Relaxed structures: Cmcm TaB(111) on P63/mcm Ti5Si3(10-11)

3 cells of TaB(111) on 1 of Ti5Si3(10-11), with [3-1-2] along [1-210]; the film is strained by +2.6% and −2.4% in the plane and +0.3% along its normal. The learned potential PET-MAD placed the film on the substrate, for up to three pairs of terminations. DFT then relaxed up to 6 Å on each side of the interface, with the rest of the substrate held and the rest of the film rigid, and the same atoms of each slab alone.

The interface (36 B, 18 Si, 36 Ta and 30 Ti atoms), relaxed in r2SCAN+rVV10:
120
Lattice="7.44 0 0 3.72 8.2195 0 0 0 38.4" pbc="T T F"
Ti 3.822 6.325 7.207
Si 5.296 4.081 7.359
Si 6.769 0.535 7.542
Ti 1.873 0.364 7.745
Ti 7.56 3.048 7.712
Si 8.889 5.218 7.965
Ti 4.697 1.747 8.564
Ti 6.547 5.961 8.65
Si 2.264 2.45 9.11
Ti 3.659 4.687 9.161
Ti 9.287 7.189 9.476
Si 4.495 7.132 9.572
Si 5.996 3.623 9.838
Ti 7.446 1.443 9.867
Ti 2.792 0.172 10.522
Ti 8.374 4.308 10.506
Si 5.184 0.898 11.087
Ti 3.745 3.089 11.157
Ti 5.594 5.53 11.529
Si 2.925 5.567 11.502
Si 1.47 2.001 11.926
Ti 3.713 8.043 11.869
Ti 6.51 2.698 12.5
Ti 8.37 6.808 12.501
Ti 3.696 1.491 13.191
Si 5.985 7.495 13.186
Ti 1.849 3.957 13.539
Si 4.535 3.965 13.475
Ti 3.621 6.429 13.823
Si 5.979 0.436 13.879
Ti 0.91 1.235 14.525
Ti 6.518 5.157 14.544
Si 8.855 5.797 15.316
Ti 7.58 8.11 15.279
Ti 5.624 2.353 15.449
Si 2.977 2.379 15.581
Si 5.266 7.169 15.589
Ti 3.815 4.82 15.786
Ti 10.252 7.732 16.349
Ti 8.568 3.529 17.003
Si 6.098 4.249 17.066
Ti 2.123 0.667 17.399
Si 4.676 0.804 17.749
Ti 7.456 6.495 17.736
Si 9.83 5.557 17.811
Ti 4.721 6.322 17.799
Ti 7.06 1.532 18.023
Ti 3.868 3.405 18.038
B 3.679 0.021 19.484
B 3.768 5.468 19.591
Ta 9.739 7.47 19.613
B 7.51 2.83 19.689
Ta 6.029 4.656 19.721
Ta 2.251 1.984 19.773
Ta 8.951 4.684 20.13
Ta 5.226 1.945 20.225
B 7.516 6.577 20.236
Ta 5.23 7.444 20.152
B 7.517 1.143 20.34
B 3.838 3.839 20.349
B 1.425 1.019 21.743
B 8.878 6.511 21.678
B 5.15 3.767 21.755
Ta 3.729 0.188 21.878
Ta 7.436 2.957 21.949
Ta 3.712 5.684 21.908
Ta 6.665 0.184 22.349
Ta 6.675 5.668 22.34
Ta 2.941 2.922 22.363
B 8.957 4.847 22.513
B 5.234 7.577 22.524
B 5.235 2.1 22.564
B 6.57 1.999 23.936
B 2.858 4.752 23.921
B 6.58 7.488 23.92
Ta 1.431 1.182 24.108
Ta 5.151 3.931 24.115
Ta 8.869 6.667 24.088
Ta 4.376 1.171 24.558
Ta 8.096 3.911 24.558
Ta 4.376 6.651 24.558
B 6.665 0.347 24.74
B 2.945 3.087 24.74
B 6.665 5.827 24.74
B 0.571 0.251 26.121
B 4.291 2.99 26.121
B 8.011 5.73 26.121
Ta 6.581 2.166 26.302
Ta 2.861 4.906 26.302
Ta 6.581 7.646 26.302
Ta 2.092 2.144 26.751
Ta 5.812 4.884 26.751
Ta 9.532 7.624 26.751
B 4.382 1.323 26.928
B 8.102 4.063 26.928
B 4.382 6.803 26.928
B 5.731 1.222 28.32
B 2.011 3.962 28.32
B 5.731 6.702 28.32
Ta 0.578 0.395 28.512
Ta 4.298 3.135 28.512
Ta 8.018 5.875 28.512
Ta 3.532 0.372 28.924
Ta 7.252 3.112 28.924
Ta 3.532 5.852 28.924
B 2.094 2.285 29.121
B 5.814 5.025 29.121
B 9.534 7.765 29.121
Ta 5.747 1.362 30.652
B 3.459 2.185 30.683
Ta 2.027 4.102 30.652
B 7.179 4.925 30.683
Ta 5.747 6.842 30.652
B 10.899 7.664 30.683
Ta 1.27 1.365 31.104
Ta 4.99 4.105 31.104
Ta 8.71 6.845 31.104
B 3.503 0.474 31.25
B 7.223 3.214 31.25
B 3.503 5.954 31.25

The strained slab of Cmcm TaB(111) alone (36 B and 36 Ta atoms), relaxed in r2SCAN+rVV10:
72
Lattice="7.44 0 0 3.72 8.2195 0 0 0 25.6" pbc="T T F"
B 3.713 0.08 6.958
B 7.433 2.82 6.958
B 3.713 5.559 6.958
Ta 2.236 1.915 7.118
Ta 5.956 4.655 7.118
Ta 9.676 7.395 7.118
B 7.436 1.095 7.436
B 3.716 3.835 7.436
B 7.436 6.575 7.437
Ta 5.202 1.944 7.582
Ta 8.922 4.684 7.582
Ta 5.202 7.424 7.582
B 1.463 1.012 9.123
B 5.183 3.752 9.123
B 8.903 6.491 9.122
Ta 3.723 0.183 9.284
Ta 7.443 2.923 9.284
Ta 3.723 5.663 9.284
Ta 6.689 0.168 9.704
Ta 2.969 2.908 9.704
Ta 6.689 5.647 9.704
B 5.243 2.082 9.904
B 8.963 4.822 9.904
B 5.243 7.562 9.904
B 6.604 1.984 11.3
B 2.884 4.724 11.3
B 6.604 7.464 11.3
Ta 1.457 1.172 11.478
Ta 5.177 3.912 11.478
Ta 8.897 6.652 11.478
Ta 4.398 1.153 11.928
Ta 8.118 3.893 11.928
Ta 4.398 6.632 11.928
B 6.687 0.329 12.11
B 2.967 3.069 12.11
B 6.687 5.808 12.11
B 0.593 0.233 13.491
B 4.313 2.972 13.491
B 8.033 5.712 13.491
Ta 6.603 2.148 13.672
Ta 2.883 4.888 13.672
Ta 6.603 7.628 13.672
Ta 2.113 2.126 14.12
Ta 5.833 4.866 14.12
Ta 9.553 7.606 14.12
B 4.404 1.305 14.298
B 8.124 4.045 14.298
B 4.404 6.785 14.298
B 5.753 1.204 15.69
B 2.033 3.944 15.69
B 5.753 6.684 15.69
Ta 0.599 0.377 15.882
Ta 4.319 3.117 15.882
Ta 8.039 5.856 15.882
Ta 3.553 0.354 16.293
Ta 7.273 3.094 16.293
Ta 3.553 5.834 16.293
B 2.116 2.267 16.491
B 5.836 5.007 16.491
B 9.556 7.747 16.491
Ta 5.769 1.344 18.022
Ta 2.049 4.084 18.022
Ta 5.769 6.824 18.022
B 3.481 2.167 18.053
B 7.201 4.906 18.053
B 3.481 7.646 18.053
Ta 1.292 1.347 18.473
Ta 5.011 4.087 18.473
Ta 8.732 6.827 18.473
B 3.525 0.456 18.62
B 7.245 3.196 18.62
B 3.525 5.935 18.62

The interface (36 B, 18 Si, 36 Ta and 30 Ti atoms), relaxed in r2SCAN+rVV10:
120
Lattice="7.44 0 0 3.72 8.2195 0 0 0 38.4" pbc="T T F"
Ti 2.866 3.259 7.057
Ti 3.793 6.278 7.44
Si 5.217 4.114 7.463
Si 6.757 0.484 7.838
Ti 1.908 0.522 7.969
Ti 7.508 2.988 7.991
Si 8.925 5.137 8.166
Ti 4.654 1.768 8.804
Ti 6.512 5.917 8.89
Si 2.257 2.509 9.428
Ti 3.71 4.706 9.491
Ti 9.277 7.146 9.736
Si 4.494 7.165 9.783
Ti 7.446 1.442 10.145
Si 5.993 3.596 10.167
Ti 2.786 0.176 10.785
Ti 8.36 4.325 10.797
Si 5.179 0.892 11.352
Ti 3.739 3.089 11.472
Ti 5.585 5.545 11.786
Si 2.915 5.565 11.791
Ti 3.715 8.032 12.125
Si 1.464 1.993 12.217
Ti 6.51 2.698 12.779
Ti 8.37 6.808 12.779
Ti 3.696 1.515 13.533
Si 5.985 7.514 13.45
Si 4.566 3.98 13.726
Ti 1.864 3.954 13.822
Ti 3.611 6.424 14.088
Si 5.97 0.433 14.161
Ti 0.899 1.26 14.742
Ti 6.532 5.212 14.824
Si 8.91 5.764 15.625
Ti 7.58 8.055 15.607
Ti 5.655 2.313 15.782
Si 5.215 7.268 15.815
Si 2.946 2.284 15.976
Ti 3.882 4.753 16.004
Ti 10.28 7.743 16.663
Si 6.225 4.282 17.237
Ti 8.597 3.46 17.431
Ti 1.48 0.741 17.889
Si 4.585 0.805 17.99
Si 2.586 5.484 18
Ti 4.947 6.258 17.971
Ti 7.691 6.441 18.033
Ti 4.034 3.383 18.255
B 7.981 2.585 19.665
B 4.177 5.312 19.793
Ta 10.172 7.315 19.802
B 7.884 8.052 19.798
Ta 6.451 4.491 19.855
Ta 2.748 1.782 20
B 0.552 0.923 20.349
Ta 5.719 1.772 20.289
Ta 9.376 4.507 20.314
Ta 5.687 7.234 20.381
B 4.275 3.68 20.521
B 7.977 6.41 20.453
B 1.913 0.838 21.939
B 5.626 3.569 21.894
B 9.356 6.319 21.865
Ta 4.217 0.014 22.081
Ta 7.91 2.749 22.053
Ta 4.187 5.495 22.091
Ta 7.156 0.004 22.498
Ta 3.426 2.73 22.529
Ta 7.148 5.472 22.512
B 5.714 1.908 22.684
B 9.43 4.654 22.688
B 5.719 7.396 22.715
B 7.061 1.815 24.086
B 3.338 4.557 24.093
B 7.059 7.292 24.095
Ta 1.907 0.999 24.284
Ta 5.633 3.734 24.269
Ta 9.354 6.478 24.26
Ta 4.859 0.979 24.723
Ta 8.579 3.719 24.723
Ta 4.859 6.459 24.723
B 7.148 0.155 24.904
B 3.428 2.895 24.904
B 7.148 5.635 24.904
B 1.054 0.059 26.285
B 4.774 2.799 26.285
B 8.494 5.539 26.285
Ta 7.064 1.975 26.467
Ta 3.344 4.715 26.467
Ta 7.064 7.454 26.467
Ta 2.575 1.953 26.915
Ta 6.295 4.692 26.915
Ta 10.014 7.432 26.915
B 4.865 1.131 27.093
B 8.585 3.871 27.093
B 4.865 6.611 27.093
B 6.214 1.03 28.484
B 2.494 3.77 28.484
B 6.214 6.51 28.484
Ta 1.06 0.203 28.677
Ta 4.78 2.943 28.677
Ta 8.501 5.683 28.677
Ta 4.015 0.18 29.088
Ta 7.735 2.92 29.088
Ta 4.015 5.66 29.088
B 2.577 2.093 29.285
B 6.297 4.833 29.285
B 10.017 7.573 29.285
Ta 6.23 1.17 30.816
B 3.942 1.993 30.847
Ta 2.51 3.91 30.816
B 7.662 4.733 30.847
Ta 6.23 6.65 30.816
B 3.942 7.473 30.847
Ta 1.753 1.174 31.268
Ta 5.473 3.914 31.268
Ta 9.193 6.654 31.268
B 3.986 0.282 31.414
B 7.706 3.022 31.414
B 3.986 5.762 31.414

The interface (36 B, 18 Si, 36 Ta and 30 Ti atoms), relaxed in r2SCAN+rVV10:
120
Lattice="7.44 0 0 3.72 8.2195 0 0 0 38.4" pbc="T T F"
Ti 2.867 3.226 7.132
Ti 8.175 7.548 7.3
Si 5.199 4.103 7.54
Ti 3.834 6.309 7.516
Si 6.68 0.494 7.841
Ti 1.885 0.514 8.071
Ti 7.504 3.029 8.088
Si 8.935 5.2 8.204
Ti 4.647 1.757 8.881
Ti 6.514 5.914 8.944
Si 2.248 2.502 9.519
Ti 3.691 4.692 9.564
Si 4.511 7.136 9.894
Ti 9.297 7.146 9.877
Ti 7.437 1.421 10.205
Si 5.991 3.591 10.252
Ti 2.803 0.171 10.868
Ti 8.361 4.318 10.88
Si 5.186 0.901 11.447
Ti 3.737 3.086 11.559
Ti 5.587 5.538 11.878
Si 2.917 5.552 11.882
Ti 3.72 8.021 12.2
Si 1.459 1.98 12.298
Ti 6.51 2.698 12.866
Ti 8.37 6.808 12.867
Si 5.996 7.54 13.466
Ti 3.688 1.549 13.625
Si 4.562 4.005 13.764
Ti 1.838 3.946 13.889
Si 5.954 0.437 14.25
Ti 3.707 6.469 14.209
Ti 6.537 5.224 14.815
Ti 0.897 1.127 14.876
Si 8.89 5.84 15.6
Ti 7.481 8.062 15.616
Ti 5.64 2.379 15.869
Si 2.863 2.281 16.037
Ti 3.761 4.701 15.987
Si 5.249 6.887 16.425
Ti 10.245 7.789 16.68
Si 5.96 4.563 17.258
Ti 8.403 3.588 17.375
Ti 1.432 0.826 17.831
Si 4.476 0.84 17.929
Si 2.617 5.568 17.991
Ti 7.583 6.475 17.953
Ti 3.886 3.397 18.224
B 7.795 2.662 19.591
B 4.001 5.396 19.681
B 7.658 8.103 19.702
Ta 6.258 4.563 19.793
Ta 9.947 7.387 19.769
Ta 2.552 1.859 19.947
B 7.791 0.984 20.247
Ta 5.519 1.838 20.222
Ta 9.197 4.584 20.228
Ta 5.459 7.277 20.253
B 7.754 6.463 20.359
B 4.088 3.759 20.451
B 1.696 0.88 21.844
B 5.419 3.635 21.817
B 9.151 6.382 21.791
Ta 3.994 0.069 21.99
Ta 7.712 2.808 21.975
Ta 3.985 5.563 22
Ta 6.941 0.07 22.421
Ta 6.945 5.535 22.427
Ta 3.22 2.794 22.453
B 5.508 1.976 22.609
B 9.226 4.718 22.607
B 5.504 7.454 22.616
B 6.852 1.88 24.005
B 3.131 4.624 24.009
B 6.851 7.356 24.009
Ta 1.704 1.06 24.2
Ta 5.427 3.799 24.189
Ta 9.146 6.542 24.179
Ta 4.653 1.044 24.641
Ta 8.373 3.784 24.641
Ta 4.652 6.524 24.641
B 6.942 0.22 24.823
B 3.222 2.96 24.823
B 6.941 5.699 24.823
B 0.847 0.124 26.204
B 4.567 2.864 26.204
B 8.287 5.603 26.204
Ta 6.857 2.039 26.385
Ta 3.137 4.779 26.385
Ta 6.857 7.519 26.385
Ta 2.368 2.017 26.833
Ta 6.088 4.757 26.833
Ta 9.808 7.497 26.833
B 4.659 1.196 27.011
B 8.379 3.936 27.011
B 4.659 6.676 27.011
B 6.008 1.095 28.403
B 2.288 3.835 28.403
B 6.008 6.575 28.403
Ta 0.854 0.268 28.595
Ta 4.574 3.008 28.595
Ta 8.294 5.748 28.595
Ta 3.808 0.245 29.006
Ta 7.528 2.985 29.006
Ta 3.808 5.725 29.006
B 2.37 2.158 29.203
B 6.09 4.898 29.203
B 9.81 7.638 29.203
Ta 6.024 1.235 30.735
Ta 2.304 3.975 30.735
Ta 6.024 6.715 30.735
B 3.735 2.058 30.765
B 7.455 4.798 30.765
B 3.735 7.537 30.765
Ta 1.546 1.238 31.186
Ta 5.266 3.978 31.186
Ta 8.986 6.718 31.186
B 3.779 0.347 31.333
B 7.499 3.087 31.333
B 3.779 5.827 31.333
